Relaxed structures: amorphous Be0.8Zr0.2O1.2 on GaN

The learned potential PET-MAD made the insulator by melting and quenching. DFT then relaxed each cell, the stacks only partly.

A periodic stack with two interfaces, and hydrogen caps where the channel is cut (Be52Ga120H18N120O87Zr13), relaxed in r2SCAN:
410
Lattice="9.5674 5.5237 0 -9.5674 5.5237 0 0 0 45.0961" pbc="T T T"
Ga 1.61 2.692 0.03
Ga -1.579 2.718 0.089
Ga 4.731 2.778 0.081
Ga 0 11.031 0.072
Ga 1.592 8.307 0.279
N -0.055 7.388 0.486
N -4.767 4.613 0.618
N -1.567 4.622 0.61
N 1.641 4.586 0.585
N 4.754 4.656 0.645
N -3.206 7.351 0.591
N 3.188 7.371 0.64
N 6.346 7.37 0.628
N -1.613 10.093 0.588
N 0.014 1.819 0.71
N -7.922 4.613 0.68
N -6.365 7.318 0.711
Ga 0.005 1.843 2.624
Ga -7.958 4.623 2.629
Ga -4.783 4.609 2.568
Ga -1.596 4.609 2.574
Ga 1.611 4.599 2.56
Ga 4.776 4.617 2.579
Ga -6.374 7.355 2.616
Ga -3.189 7.361 2.555
Ga -0.033 7.364 2.568
Ga 3.208 7.354 2.606
Ga 6.369 7.361 2.581
Ga -1.605 10.115 2.556
N 0 0 3.237
N -4.784 2.762 3.237
N -1.595 2.762 3.237
N 1.595 2.762 3.237
N 4.784 2.762 3.237
N -6.378 5.524 3.237
N -3.189 5.524 3.237
N 0 5.524 3.237
N 3.189 5.524 3.237
N 6.378 5.524 3.237
N -1.595 8.286 3.237
N 1.595 8.286 3.237
Ga 0 0 5.194
Ga -4.784 2.762 5.194
Ga -1.595 2.762 5.194
Ga 1.595 2.762 5.194
Ga 4.784 2.762 5.194
Ga -6.378 5.524 5.194
Ga -3.189 5.524 5.194
Ga 0 5.524 5.194
Ga 3.189 5.524 5.194
Ga 6.378 5.524 5.194
Ga -1.595 8.286 5.194
Ga 1.595 8.286 5.194
N -3.189 1.841 5.835
N 0 1.841 5.835
N 3.189 1.841 5.835
N -7.973 4.603 5.835
N -4.784 4.603 5.835
N -1.595 4.603 5.835
N 1.595 4.603 5.835
N 4.784 4.603 5.835
N 7.973 4.603 5.835
N -3.189 7.365 5.835
N 0 7.365 5.835
N 3.189 7.365 5.835
Ga -3.189 1.841 7.792
Ga 0 1.841 7.792
Ga 3.189 1.841 7.792
Ga -7.973 4.603 7.792
Ga -4.784 4.603 7.792
Ga -1.595 4.603 7.792
Ga 1.595 4.603 7.792
Ga 4.784 4.603 7.792
Ga 7.973 4.603 7.792
Ga -3.189 7.365 7.792
Ga 0 7.365 7.792
Ga 3.189 7.365 7.792
N 0 0 8.432
N -4.784 2.762 8.432
N -1.595 2.762 8.432
N 1.595 2.762 8.432
N 4.784 2.762 8.432
N -6.378 5.524 8.432
N -3.189 5.524 8.432
N 0 5.524 8.432
N 3.189 5.524 8.432
N 6.378 5.524 8.432
N -1.595 8.286 8.432
N 1.595 8.286 8.432
Ga 0 0 10.389
Ga -4.784 2.762 10.389
Ga -1.595 2.762 10.389
Ga 1.595 2.762 10.389
Ga 4.784 2.762 10.389
Ga -6.378 5.524 10.389
Ga -3.189 5.524 10.389
Ga 0 5.524 10.389
Ga 3.189 5.524 10.389
Ga 6.378 5.524 10.389
Ga -1.595 8.286 10.389
Ga 1.595 8.286 10.389
N -3.189 1.841 11.029
N 0 1.841 11.029
N 3.189 1.841 11.029
N -7.973 4.603 11.029
N -4.784 4.603 11.029
N -1.595 4.603 11.029
N 1.595 4.603 11.029
N 4.784 4.603 11.029
N 7.973 4.603 11.029
N -3.189 7.365 11.029
N 0 7.365 11.029
N 3.189 7.365 11.029
H -3.189 1.841 12.049
H 0 1.841 12.049
H 3.189 1.841 12.049
H -7.973 4.603 12.049
H -1.595 4.603 12.049
H 4.784 4.603 12.049
H -3.189 7.365 12.049
H 0 7.365 12.049
H 3.189 7.365 12.049
H -3.189 1.841 16.009
H 0 1.841 16.009
H 3.189 1.841 16.009
H -7.973 4.603 16.009
H -1.595 4.603 16.009
H 4.784 4.603 16.009
H -3.189 7.365 16.009
H 0 7.365 16.009
H 3.189 7.365 16.009
N -3.189 1.841 17.029
N 0 1.841 17.029
N 3.189 1.841 17.029
N -7.973 4.603 17.029
N -4.784 4.603 17.029
N -1.595 4.603 17.029
N 1.595 4.603 17.029
N 4.784 4.603 17.029
N 7.973 4.603 17.029
N -3.189 7.365 17.029
N 0 7.365 17.029
N 3.189 7.365 17.029
Ga 0 0 17.669
Ga -4.784 2.762 17.669
Ga -1.595 2.762 17.669
Ga 1.595 2.762 17.669
Ga 4.784 2.762 17.669
Ga -6.378 5.524 17.669
Ga -3.189 5.524 17.669
Ga 0 5.524 17.669
Ga 3.189 5.524 17.669
Ga 6.378 5.524 17.669
Ga -1.595 8.286 17.669
Ga 1.595 8.286 17.669
N 0 0 19.626
N -4.784 2.762 19.626
N -1.595 2.762 19.626
N 1.595 2.762 19.626
N 4.784 2.762 19.626
N -6.378 5.524 19.626
N -3.189 5.524 19.626
N 0 5.524 19.626
N 3.189 5.524 19.626
N 6.378 5.524 19.626
N -1.595 8.286 19.626
N 1.595 8.286 19.626
Ga -3.189 1.841 20.266
Ga 0 1.841 20.266
Ga 3.189 1.841 20.266
Ga -7.973 4.603 20.266
Ga -4.784 4.603 20.266
Ga -1.595 4.603 20.266
Ga 1.595 4.603 20.266
Ga 4.784 4.603 20.266
Ga 7.973 4.603 20.266
Ga -3.189 7.365 20.266
Ga 0 7.365 20.266
Ga 3.189 7.365 20.266
N -3.189 1.841 22.223
N 0 1.841 22.223
N 3.189 1.841 22.223
N -7.973 4.603 22.223
N -4.784 4.603 22.223
N -1.595 4.603 22.223
N 1.595 4.603 22.223
N 4.784 4.603 22.223
N 7.973 4.603 22.223
N -3.189 7.365 22.223
N 0 7.365 22.223
N 3.189 7.365 22.223
Ga 0 0 22.863
Ga -4.784 2.762 22.863
Ga -1.595 2.762 22.863
Ga 1.595 2.762 22.863
Ga 4.784 2.762 22.863
Ga -6.378 5.524 22.863
Ga -3.189 5.524 22.863
Ga 0 5.524 22.863
Ga 3.189 5.524 22.863
Ga 6.378 5.524 22.863
Ga -1.595 8.286 22.863
Ga 1.595 8.286 22.863
N 0 0 24.82
N -4.784 2.762 24.82
N -1.595 2.762 24.82
N 1.595 2.762 24.82
N 4.784 2.762 24.82
N -6.378 5.524 24.82
N -3.189 5.524 24.82
N 0 5.524 24.82
N 3.189 5.524 24.82
N 6.378 5.524 24.82
N -1.595 8.286 24.82
N 1.595 8.286 24.82
Ga 0.003 1.845 25.423
Ga 3.202 1.85 25.479
Ga -4.787 4.609 25.469
Ga -1.601 4.608 25.464
Ga 1.588 4.615 25.485
Ga 4.792 4.6 25.484
Ga 7.964 4.61 25.497
Ga -3.186 7.354 25.487
Ga -0.009 7.365 25.467
Ga 3.193 7.354 25.48
Ga 6.368 7.367 25.468
Ga 1.602 10.121 25.506
N 0.016 1.862 27.331
N -3.224 1.871 27.421
N 3.228 1.896 27.446
N -4.823 4.628 27.402
N -1.624 4.593 27.402
N 4.823 4.589 27.43
N -3.164 7.318 27.443
N 3.206 7.302 27.426
N -0.039 7.371 27.396
N 1.56 4.631 27.463
N 7.946 4.642 27.487
N 1.615 10.106 27.513
Ga 0.006 0.046 28.049
Ga -1.594 2.748 27.954
Ga 1.592 2.773 27.997
Ga -4.83 2.791 28.07
Ga -3.216 5.471 28.108
Ga -0.062 5.541 28.095
Ga 3.197 5.461 28.102
Ga -6.366 5.588 28.095
Ga 6.341 5.586 28.131
Ga 1.606 8.198 28.079
Ga -4.701 8.294 28.131
Ga -1.605 8.296 28.072
O 0.09 0.55 29.791
O -1.455 2.611 29.814
O -5.188 3.093 29.843
O 1.424 7.551 29.773
O 1.547 2.709 29.878
O 3.491 4.947 29.893
O -3.433 5.028 29.945
O -0.531 5.527 29.901
O -4.221 8.203 29.939
O -6.072 5.914 29.978
O 6.073 5.968 29.998
O -1.6 8.387 29.96
Be 0.044 2.253 30.335
Be -5.125 4.619 30.39
Be 4.624 5.758 30.592
Be -2.947 8.658 30.733
Be -2.427 1.448 30.787
Be 2.335 1.359 30.794
Be 2.593 3.855 30.766
Be -4.962 7.269 30.96
Zr -0.075 7.414 31.01
Zr -1.871 4.429 31.13
Be 0.044 10.841 31.126
Be 4.758 8.191 31.331
O 3.28 2.479 31.517
O -3.165 2.605 31.62
O 0.302 9.384 31.709
O 8.174 5.974 31.848
O -0.15 3.052 31.851
O 1.992 4.762 31.937
O -8.159 6.094 31.867
O 4.11 6.649 31.88
O -5.547 4.134 31.974
Be 2.538 6.197 32.083
O -4.14 6.638 32.147
O -1.312 6.215 32.249
O -3.008 9.146 32.245
O 1.488 7.294 32.574
Be 0.945 3.937 32.777
Be 7.32 4.89 32.769
Be -4.631 5.152 32.887
Zr 1.957 9.705 32.876
O -3.065 4.59 33.021
Be 3.134 2.615 33.072
Be -2.644 6.14 33.13
Be -2.998 2.991 33.242
Be -3.854 8.018 33.158
Zr -0.132 1.41 33.309
Be 4.481 6.728 33.499
O 1.69 2.663 33.665
O 4.346 2.676 33.955
O 5.615 7.552 33.994
O 0.317 4.672 34.08
O -1.576 2.598 34.15
O -8.831 5.336 34.203
O 7.409 5.458 34.218
O -5.405 5.424 34.272
Zr 0.685 6.631 34.434
O -3.152 7.039 34.353
O 3.42 6.248 34.475
O 2.371 8.792 34.603
Be -4.783 6.867 34.745
Be 6.801 6.961 34.851
Be -0.695 3.718 35.013
O -0.766 7.645 34.971
Be 1.662 3.296 35.126
Be 2.999 7.566 35.391
Be 7.625 4.649 35.537
Be -2.252 7.587 35.615
Be -9.006 5.271 35.751
O 0.435 2.836 35.912
O 2.837 3.917 35.947
Be 3.172 5.467 35.877
Zr -5.959 4.635 36.127
O -1.273 4.567 36.144
O 1.845 6.53 36.16
O -2.707 9.036 36.232
Be 3.867 2.899 36.45
O -5.328 6.901 36.357
O 6.739 6.925 36.393
O 8.778 5.187 36.458
O 3.841 8.222 36.507
O -7.775 5.408 36.589
Be -2.434 5.116 36.936
O -2.568 6.646 36.962
O -4.065 4.679 37.179
O 4.276 5.84 37.24
Be 7.945 6.335 37.223
Be 6.22 3.843 37.642
Be 5.861 6.364 37.56
Be 1.264 6.898 37.623
O 0.289 8.106 37.62
Zr -0.074 3.744 37.68
O 4.639 3.325 37.78
Be 3.925 7.34 37.796
Be -3.479 3.495 38.033
O -0.944 1.899 38.139
Be -7.838 5.128 38.108
Zr -4.129 6.753 38.136
Be 3.981 4.675 38.184
O 6.822 5.221 38.191
O -2.113 4.279 38.444
O 0.891 5.516 38.415
O -6.463 4.603 38.469
Zr -0.882 9.244 38.471
O 5.388 7.759 38.639
O 2.634 7.393 38.762
O -2.824 8.233 38.896
O 1.374 2.76 39.046
O 0.434 10.704 38.964
Be 3.074 8.85 39.33
O 3.285 4.791 39.546
Be 2.061 6.022 39.519
Zr -0.095 1.498 39.936
Be 2.36 3.469 39.929
Be -1.961 4.364 39.972
O -4.19 6.34 40.333
Be 5.318 7.976 40.324
O -0.693 8.167 40.34
Be -0.141 6.676 40.501
O -5.659 3.364 40.642
O -0.73 3.414 40.608
Be 4.234 4.121 40.749
O -1.485 5.835 40.735
O -3.175 3.75 40.908
O 1.3 6.233 40.926
Zr -2.617 7.7 40.934
O 3.105 3.176 41.225
O 5.684 3.842 41.182
O 8.064 6.025 41.292
O 5.283 6.731 41.311
O 1.086 0.773 41.376
Zr -4.805 4.722 41.825
Be 6.572 5.993 41.835
Be -0.228 0.215 42.105
Zr -1.388 4.235 42.324
Be 1.575 5.865 42.386
Be 4.256 7.046 42.461
Be 3.188 2.781 42.677
Be 5.868 3.798 42.789
Be -7.825 6.267 42.799
O -2.337 8.296 43.027
O -6.315 5.558 43.131
O 3.006 6.066 43.103
O -3.147 5.22 43.162
O 0.239 5.359 43.184
O 4.536 8.407 43.216
O 6.225 5.304 43.253
O 1.899 2.284 43.373
O -1.443 2.645 43.389
O 4.539 3.06 43.385
O -9.151 5.39 43.43
Ga -1.726 8.307 44.829
Ga -4.79 2.801 45.031
Ga -6.335 5.532 45.025
Ga -3.186 5.511 45.026
Ga 0.054 5.495 45.05
Ga 3.195 5.562 44.958
Ga 6.365 5.539 45.057

A periodic stack with two interfaces, and hydrogen caps where the channel is cut (Be52Ga120H18N120O87Zr13), relaxed in r2SCAN:
410
Lattice="9.5674 5.5237 0 -9.5674 5.5237 0 0 0 46.0428" pbc="T T T"
Ga 4.731 2.829 0
Ga 6.415 5.534 0.035
Ga 4.831 8.233 0.026
Ga 0.073 5.586 0.093
Ga -1.573 8.237 0.081
Ga -3.177 5.532 0.292
N 0.027 1.858 0.547
N -7.934 4.583 0.602
N -4.795 4.607 0.564
N -1.564 4.615 0.626
N -1.553 10.099 0.638
N -3.124 1.852 0.682
N 3.172 1.879 0.686
N 4.813 4.641 0.654
N 1.642 4.666 0.698
N -3.234 7.382 0.661
N 0.075 7.423 0.653
N 3.225 7.37 0.664
Ga 0.006 1.843 2.54
Ga -3.177 1.841 2.601
Ga 3.182 1.849 2.6
Ga -4.807 4.594 2.599
Ga -1.575 4.589 2.616
Ga 1.612 4.61 2.609
Ga 4.781 4.614 2.587
Ga -3.202 7.386 2.633
Ga 0.023 7.381 2.594
Ga 3.182 7.358 2.584
Ga -1.585 10.131 2.587
Ga 1.595 10.115 2.557
N 0 0 3.237
N -4.784 2.762 3.237
N -1.595 2.762 3.237
N 1.595 2.762 3.237
N 4.784 2.762 3.237
N -6.378 5.524 3.237
N -3.189 5.524 3.237
N 0 5.524 3.237
N 3.189 5.524 3.237
N 6.378 5.524 3.237
N -1.595 8.286 3.237
N 1.595 8.286 3.237
Ga 0 0 5.194
Ga -4.784 2.762 5.194
Ga -1.595 2.762 5.194
Ga 1.595 2.762 5.194
Ga 4.784 2.762 5.194
Ga -6.378 5.524 5.194
Ga -3.189 5.524 5.194
Ga 0 5.524 5.194
Ga 3.189 5.524 5.194
Ga 6.378 5.524 5.194
Ga -1.595 8.286 5.194
Ga 1.595 8.286 5.194
N -3.189 1.841 5.835
N 0 1.841 5.835
N 3.189 1.841 5.835
N -7.973 4.603 5.835
N -4.784 4.603 5.835
N -1.595 4.603 5.835
N 1.595 4.603 5.835
N 4.784 4.603 5.835
N 7.973 4.603 5.835
N -3.189 7.365 5.835
N 0 7.365 5.835
N 3.189 7.365 5.835
Ga -3.189 1.841 7.792
Ga 0 1.841 7.792
Ga 3.189 1.841 7.792
Ga -7.973 4.603 7.792
Ga -4.784 4.603 7.792
Ga -1.595 4.603 7.792
Ga 1.595 4.603 7.792
Ga 4.784 4.603 7.792
Ga 7.973 4.603 7.792
Ga -3.189 7.365 7.792
Ga 0 7.365 7.792
Ga 3.189 7.365 7.792
N 0 0 8.432
N -4.784 2.762 8.432
N -1.595 2.762 8.432
N 1.595 2.762 8.432
N 4.784 2.762 8.432
N -6.378 5.524 8.432
N -3.189 5.524 8.432
N 0 5.524 8.432
N 3.189 5.524 8.432
N 6.378 5.524 8.432
N -1.595 8.286 8.432
N 1.595 8.286 8.432
Ga 0 0 10.389
Ga -4.784 2.762 10.389
Ga -1.595 2.762 10.389
Ga 1.595 2.762 10.389
Ga 4.784 2.762 10.389
Ga -6.378 5.524 10.389
Ga -3.189 5.524 10.389
Ga 0 5.524 10.389
Ga 3.189 5.524 10.389
Ga 6.378 5.524 10.389
Ga -1.595 8.286 10.389
Ga 1.595 8.286 10.389
N -3.189 1.841 11.029
N 0 1.841 11.029
N 3.189 1.841 11.029
N -7.973 4.603 11.029
N -4.784 4.603 11.029
N -1.595 4.603 11.029
N 1.595 4.603 11.029
N 4.784 4.603 11.029
N 7.973 4.603 11.029
N -3.189 7.365 11.029
N 0 7.365 11.029
N 3.189 7.365 11.029
H -3.189 1.841 12.049
H 0 1.841 12.049
H 3.189 1.841 12.049
H -7.973 4.603 12.049
H -1.595 4.603 12.049
H 4.784 4.603 12.049
H -3.189 7.365 12.049
H 0 7.365 12.049
H 3.189 7.365 12.049
H -3.189 1.841 16.009
H 0 1.841 16.009
H 3.189 1.841 16.009
H -7.973 4.603 16.009
H -1.595 4.603 16.009
H 4.784 4.603 16.009
H -3.189 7.365 16.009
H 0 7.365 16.009
H 3.189 7.365 16.009
N -3.189 1.841 17.029
N 0 1.841 17.029
N 3.189 1.841 17.029
N -7.973 4.603 17.029
N -4.784 4.603 17.029
N -1.595 4.603 17.029
N 1.595 4.603 17.029
N 4.784 4.603 17.029
N 7.973 4.603 17.029
N -3.189 7.365 17.029
N 0 7.365 17.029
N 3.189 7.365 17.029
Ga 0 0 17.669
Ga -4.784 2.762 17.669
Ga -1.595 2.762 17.669
Ga 1.595 2.762 17.669
Ga 4.784 2.762 17.669
Ga -6.378 5.524 17.669
Ga -3.189 5.524 17.669
Ga 0 5.524 17.669
Ga 3.189 5.524 17.669
Ga 6.378 5.524 17.669
Ga -1.595 8.286 17.669
Ga 1.595 8.286 17.669
N 0 0 19.626
N -4.784 2.762 19.626
N -1.595 2.762 19.626
N 1.595 2.762 19.626
N 4.784 2.762 19.626
N -6.378 5.524 19.626
N -3.189 5.524 19.626
N 0 5.524 19.626
N 3.189 5.524 19.626
N 6.378 5.524 19.626
N -1.595 8.286 19.626
N 1.595 8.286 19.626
Ga -3.189 1.841 20.266
Ga 0 1.841 20.266
Ga 3.189 1.841 20.266
Ga -7.973 4.603 20.266
Ga -4.784 4.603 20.266
Ga -1.595 4.603 20.266
Ga 1.595 4.603 20.266
Ga 4.784 4.603 20.266
Ga 7.973 4.603 20.266
Ga -3.189 7.365 20.266
Ga 0 7.365 20.266
Ga 3.189 7.365 20.266
N -3.189 1.841 22.223
N 0 1.841 22.223
N 3.189 1.841 22.223
N -7.973 4.603 22.223
N -4.784 4.603 22.223
N -1.595 4.603 22.223
N 1.595 4.603 22.223
N 4.784 4.603 22.223
N 7.973 4.603 22.223
N -3.189 7.365 22.223
N 0 7.365 22.223
N 3.189 7.365 22.223
Ga 0 0 22.863
Ga -4.784 2.762 22.863
Ga -1.595 2.762 22.863
Ga 1.595 2.762 22.863
Ga 4.784 2.762 22.863
Ga -6.378 5.524 22.863
Ga -3.189 5.524 22.863
Ga 0 5.524 22.863
Ga 3.189 5.524 22.863
Ga 6.378 5.524 22.863
Ga -1.595 8.286 22.863
Ga 1.595 8.286 22.863
N 0 0 24.82
N -4.784 2.762 24.82
N -1.595 2.762 24.82
N 1.595 2.762 24.82
N 4.784 2.762 24.82
N -6.378 5.524 24.82
N -3.189 5.524 24.82
N 0 5.524 24.82
N 3.189 5.524 24.82
N 6.378 5.524 24.82
N -1.595 8.286 24.82
N 1.595 8.286 24.82
Ga -3.186 1.847 25.438
Ga 4.772 4.602 25.44
Ga 0.004 7.368 25.427
Ga -1.585 10.126 25.444
Ga -0.004 1.847 25.468
Ga -7.972 4.605 25.458
Ga -4.791 4.602 25.496
Ga -1.598 4.603 25.513
Ga 1.583 4.595 25.475
Ga -6.387 7.354 25.489
Ga -3.196 7.354 25.486
Ga 3.181 7.368 25.49
N -0.017 7.377 27.329
N -0.029 1.856 27.405
N 1.54 4.571 27.421
N 4.734 4.593 27.379
N 6.376 7.349 27.355
N -1.594 10.112 27.387
N 1.575 10.136 27.365
N -4.813 4.57 27.452
N -1.616 4.602 27.512
N -6.407 7.33 27.462
N -3.226 7.336 27.473
N 3.144 7.357 27.475
Ga 6.356 5.502 27.91
Ga -0.009 0.014 28.024
Ga 4.731 2.758 28.025
Ga 3.141 5.498 28.044
Ga -1.582 8.264 27.974
Ga -1.619 2.729 28.098
Ga 1.556 2.73 28.092
Ga -6.417 5.471 28.136
Ga -0.016 5.581 28.055
Ga 4.781 8.237 28.051
Ga 1.532 8.32 28.061
Ga -3.241 5.482 28.173
O 0.242 0.177 29.835
O 6.369 5.417 29.766
O 0.199 6.127 29.816
O 5.156 7.904 29.838
O 1.113 8.615 29.836
O -1.802 2.357 29.914
O 4.694 3.001 29.901
O -6.703 5.176 29.915
O 2.835 5.252 29.856
O -1.55 8.222 29.854
O 1.536 2.581 29.98
O -3.464 5.199 29.996
Be 6.411 6.898 30.258
Be 1.344 10.151 30.295
Be -0.063 7.649 30.431
Be 1.451 5.626 30.49
Be 0.55 1.495 30.574
Zr -3.077 9.131 30.757
Zr 3.081 3.604 31.128
Zr -3.751 3.72 31.202
Be -1.524 2.293 31.519
Be -6.404 5.209 31.466
O 1.447 4.928 31.831
O 6.59 7.137 31.849
O -8.058 4.689 31.916
O -0.054 1.83 32.029
O -5.556 3.91 32.05
O -1.711 3.833 32.112
O -5.757 6.576 32.147
O 0.164 7.705 32.06
O -3.303 7.763 32.316
Be 1.295 8.697 32.279
O 7.134 4.529 32.397
O 4.302 4.494 32.473
Be -4.244 6.59 32.49
Be 6.599 5.933 32.84
O 2.264 2.971 32.981
Zr 0.308 3.776 33.004
Be -2.066 5.057 32.976
O -3.554 5.31 33.173
Be -2.471 8.717 33.226
Be -6.56 7.147 33.4
Be -0.446 7.171 33.403
Be -6.015 3.638 33.473
Be -8.34 4.856 33.547
O -0.804 5.578 33.626
Be 0.248 1.149 33.699
O 2.03 8.808 33.725
O -7.644 6.174 34.052
O -0.267 10.762 34.077
O -1.489 8.159 34.224
Zr 3.391 4.468 34.256
O 6.616 6.086 34.33
O -0.356 2.361 34.502
Be -4.118 4.994 34.629
O 3.232 6.458 34.575
O -5.276 3.997 34.749
Be 2.1 7.558 34.75
Be 7.981 5.569 34.799
O -5.775 7.625 34.787
O 1.153 4.453 34.866
O 0.589 7.108 34.897
Be 0.088 5.629 35.028
Be -0.43 8.261 35.282
O 5.048 4.211 35.469
Be -6.939 6.583 35.465
Be 5.99 5.589 35.698
Be 4.68 2.741 35.906
O -3.598 5.641 35.911
Be -6.248 4.019 35.979
Be 3.641 6.695 36.167
O 1.665 1.948 36.338
O -0.811 5.212 36.341
O 7.621 5.295 36.335
O 2.609 8.164 36.344
Zr -0.003 3.123 36.351
O 5.193 6.894 36.525
O -6.343 5.457 36.577
O -0.009 8.869 36.618
Be -2.342 5.641 36.739
Be -0.619 10.215 36.906
O 3.105 5.459 36.962
Be -4.79 5.76 37.025
Be 1.201 7.956 37.057
O -1.736 2.46 37.225
O -5.025 7.528 37.285
Be -0.535 6.214 37.595
Be 7.947 6.389 37.607
O -0.157 0.287 37.846
O 0.828 6.731 37.959
Zr -3.723 2.405 38.064
O -1.956 6.406 38.05
Zr 2.428 1.799 38.203
O 0.975 3.471 38.186
O -4.199 4.51 38.166
Zr 2.126 5.134 38.532
O 6.896 6.201 38.799
Be -4.807 8.031 38.825
O 3.399 3.398 39.215
O -3.323 8.377 39.224
Be -9.301 5.463 39.262
Be -2.645 6.975 39.28
O -5.444 6.544 39.453
Be -4.479 5.23 39.58
O -7.956 6.136 39.615
O 4.619 7.546 39.614
O -0.473 9.951 40.108
Zr 6.784 4.644 40.157
O 2.705 5.721 40.315
O -3.095 6.062 40.498
Be 4.122 6.359 40.639
O 4.943 4.989 40.723
Be 3.458 4.289 40.781
O -5.132 4.403 40.769
Be 4.455 8.433 40.89
Zr -6.558 5.856 41.161
Be 0.433 9.436 41.21
Be -2.787 4.939 41.61
Be -3.637 7.249 41.587
O -2.677 3.348 41.758
O -2.823 8.575 41.823
O 1.892 9.731 41.756
O 7.362 5.72 41.869
O 4.302 7.315 42.021
O 2.85 3.688 42.077
O -4.99 6.799 42.217
O 1.592 1.371 42.307
Be 1.459 2.938 42.382
O 0.094 3.782 42.42
O -0.06 8.627 42.434
Be -1.435 3.826 42.815
O -2.065 5.439 42.877
Zr 6.385 7.241 42.949
Be 1.417 8.79 42.944
Zr -1.73 9.607 43.135
Be -5.653 7.159 43.549
Be 3.228 4.059 43.586
Be 0.656 4.477 43.646
Be -8.117 6.021 43.56
Be 3.572 7.169 43.601
Be -1.235 6.439 43.676
O -1.831 2.812 44.112
O 3.343 5.606 44.127
O 2.198 8.134 44.085
O 0.19 10.813 44.145
O -6.633 6.033 44.221
O 4.313 2.942 44.262
O 1.698 3.464 44.271
O 6.709 5.482 44.275
O 0.02 5.708 44.307
O -1.736 7.842 44.325
O 4.905 7.805 44.308
Ga -1.589 2.759 45.944
Ga 1.705 8.277 45.908
Ga 1.631 2.854 46.02
Ga -6.411 5.592 46.014
Ga 3.231 5.56 45.979
Ga 0.031 11.021 45.983
